Relaxed structures: P63/mmc Co(0001) on Pm-3m TmAu(111)

4 cells of Co(0001) on 1 of TmAu(111), with [2-1-10] along [10-1]; the film is strained by +0.6% and +0.6% in the plane and −0.7% along its normal. The learned potential PET-MAD placed the film on the substrate, for up to three pairs of terminations. DFT then relaxed up to 6 Å on each side of the interface, with the rest of the substrate held and the rest of the film rigid, and the same atoms of each slab alone.

The interface (Au6Co24Tm6), relaxed in r2SCAN+rVV10:
36
Lattice="4.9633 0 0 -2.4816 4.2983 0 0 0 38.4" pbc="T T F"
Tm 4.955 0.003 7.606
Au -0.007 2.869 8.644
Tm 2.477 1.433 9.659
Au 4.959 0 10.558
Tm 0.001 2.865 11.759
Au 2.482 1.433 12.874
Tm 2.481 4.297 13.805
Au 0.018 2.853 14.787
Tm 2.478 1.432 15.861
Au 4.946 0.008 16.808
Tm 0 2.863 18.232
Au 2.489 1.426 18.666
Co -2.477 4.294 20.765
Co -1.231 2.146 20.867
Co 1.238 2.149 20.854
Co 0.006 4.288 20.867
Co 1.228 0.712 22.779
Co 3.726 0.713 22.778
Co -0.003 2.865 22.8
Co 2.477 2.876 22.779
Co -1.228 2.138 24.847
Co 1.258 2.137 24.847
Co 0.014 4.29 24.847
Co -2.467 4.288 24.851
Co 1.25 0.709 26.81
Co 3.731 0.709 26.81
Co 0.009 2.858 26.81
Co 2.491 2.858 26.81
Co -1.232 2.142 28.797
Co 1.25 2.142 28.797
Co -2.473 4.291 28.797
Co 0.009 4.291 28.797
Co 1.25 0.709 30.785
Co 3.731 0.709 30.785
Co 0.009 2.858 30.785
Co 2.491 2.858 30.785

The strained slab of P63/mmc Co(0001) alone (Co24), relaxed in r2SCAN+rVV10:
24
Lattice="4.9633 0 0 -2.4816 4.2983 0 0 0 23.04" pbc="T T F"
Co -1.236 2.144 6.58
Co 1.245 2.144 6.58
Co -2.477 4.293 6.58
Co 0.004 4.293 6.58
Co 1.232 0.719 8.495
Co 3.713 0.719 8.495
Co -0.009 2.868 8.495
Co 2.472 2.868 8.495
Co -1.222 2.136 10.551
Co 1.26 2.136 10.551
Co -2.463 4.285 10.551
Co 0.019 4.285 10.551
Co 1.246 0.711 12.514
Co 3.728 0.711 12.514
Co 0.005 2.86 12.514
Co 2.487 2.86 12.514
Co -1.236 2.143 14.501
Co 1.246 2.143 14.501
Co -2.476 4.293 14.501
Co 0.005 4.293 14.501
Co 1.246 0.711 16.489
Co 3.728 0.711 16.489
Co 0.005 2.86 16.489
Co 2.487 2.86 16.489

The interface (Au6Co24Tm6), relaxed in r2SCAN+rVV10:
36
Lattice="4.9633 0 0 -2.4816 4.2983 0 0 0 36" pbc="T T F"
Au 0 2.871 6.514
Tm 2.482 1.437 7.137
Au 4.958 0.001 8.435
Tm -0.001 2.867 9.365
Au 2.483 1.436 10.156
Tm 0 0 11.478
Au -0.013 2.873 12.618
Tm 2.488 1.43 13.598
Au -2.471 4.293 14.336
Tm 0.01 2.862 15.595
Au 2.487 1.432 17.193
Tm -2.474 4.297 17.282
Co 0.008 2.865 19.025
Co 1.267 0.728 19.555
Co 3.708 0.729 19.553
Co 2.489 2.843 19.555
Co -1.199 2.165 21.43
Co 1.222 2.164 21.431
Co 0.011 4.261 21.43
Co -2.473 4.298 21.473
Co 1.237 0.727 23.458
Co 3.713 0.726 23.458
Co -0.009 2.875 23.507
Co 2.475 2.87 23.458
Co 0.001 0.004 25.439
Co 2.483 0.004 25.439
Co -1.24 2.153 25.439
Co 1.242 2.153 25.439
Co 1.242 0.72 27.427
Co 3.724 0.72 27.427
Co 0.001 2.869 27.427
Co 2.483 2.869 27.427
Co 0.001 0.004 29.415
Co 2.483 0.004 29.415
Co -1.24 2.153 29.415
Co 1.242 2.153 29.415
